Relaxed surfaces of Ac3Cu (Pnma)

Miller indices refer to the conventional cell with roughly a = 7.8 Å, b = 10.8 Å, c = 7.1 Å. A slab's termination, or an adsorbate's site, needn't be the most stable one. Unless it was free, the lattice is the bulk crystal's, which may come from another functional.

A (010) slab with C added as an adsorbate (12 Ac, 1 C and 4 Cu atoms), relaxed in RPBE with the first 8 atoms held:
17
Lattice="7.1604 0 0 0 7.7688 0 0 0 25.388" pbc="T T F"
Ac 5.908 2.441 6.823
Ac 4.833 6.325 6.823
Ac 2.454 3.596 8.622
Ac 1.126 7.48 8.622
Cu 4.13 0.861 8.737
Cu 6.61 4.746 8.737
Ac 5.995 2.417 10.712
Ac 4.745 6.302 10.712
Ac 2.377 1.457 12.142
Ac 1.174 5.45 12.168
Cu 0.272 3.152 13.977
C 6.593 5.329 14.031
Ac 5.861 0.1 14.247
Ac 4.446 4.09 14.287
Cu 2.855 6.983 14.255
Ac 1.907 1.477 15.98
Ac 0.855 5.36 16.068

A (010) slab with C added as an adsorbate (12 Ac, 1 C and 4 Cu atoms), relaxed in RPBE with the first 8 atoms held:
17
Lattice="7.1604 0 0 0 7.7688 0 0 0 25.388" pbc="T T F"
Ac 5.908 2.441 6.823
Ac 4.833 6.325 6.823
Ac 2.454 3.596 8.622
Ac 1.126 7.48 8.622
Cu 4.13 0.861 8.737
Cu 6.61 4.746 8.737
Ac 5.995 2.417 10.712
Ac 4.745 6.302 10.712
Ac 2.35 1.414 12.285
Ac 1.182 5.401 12.251
Cu 3.354 6.77 14.005
Ac 4.779 4.093 14.102
Ac 6.184 0.292 14.25
Cu 0.603 3.129 14.295
C 1.498 7.361 14.51
Ac 2.383 1.322 16.087
Ac 1.29 5.463 16.158

A (010) slab with CO added as an adsorbate (12 Ac, 1 C, 4 Cu and 1 O atoms), relaxed in RPBE with the first 8 atoms held:
18
Lattice="7.1604 0 0 0 7.7688 0 0 0 25.388" pbc="T T F"
Ac 5.908 2.441 6.823
Ac 4.833 6.325 6.823
Ac 2.454 3.596 8.622
Ac 1.126 7.48 8.622
Cu 4.13 0.861 8.737
Cu 6.61 4.746 8.737
Ac 5.995 2.417 10.712
Ac 4.745 6.302 10.712
Ac 1.088 5.189 12.148
Ac 2.505 1.409 12.172
Ac 6.45 0.355 14.349
Cu 2.292 6.815 14.282
Ac 4.633 4.461 14.378
Cu 1.204 2.998 14.477
O 4.799 6.849 15.746
C 3.569 6.274 16.033
Ac 3.043 1.07 16.35
Ac 1.504 5.202 16.662

A (010) slab (12 Ac and 4 Cu atoms), relaxed in RPBE with the first 8 atoms held:
16
Lattice="7.1604 0 0 0 7.7688 0 0 0 25.388" pbc="T T F"
Ac 5.908 2.441 6.823
Ac 4.833 6.325 6.823
Ac 2.454 3.596 8.622
Ac 1.126 7.48 8.622
Cu 4.13 0.861 8.737
Cu 6.61 4.746 8.737
Ac 5.995 2.417 10.712
Ac 4.745 6.302 10.712
Ac 2.419 1.469 12.182
Ac 1.167 5.347 12.182
Cu 0.572 3.03 14.181
Cu 3.06 6.915 14.157
Ac 6.062 0.29 14.257
Ac 4.734 4.175 14.251
Ac 2.361 1.46 16.078
Ac 1.304 5.347 16.077
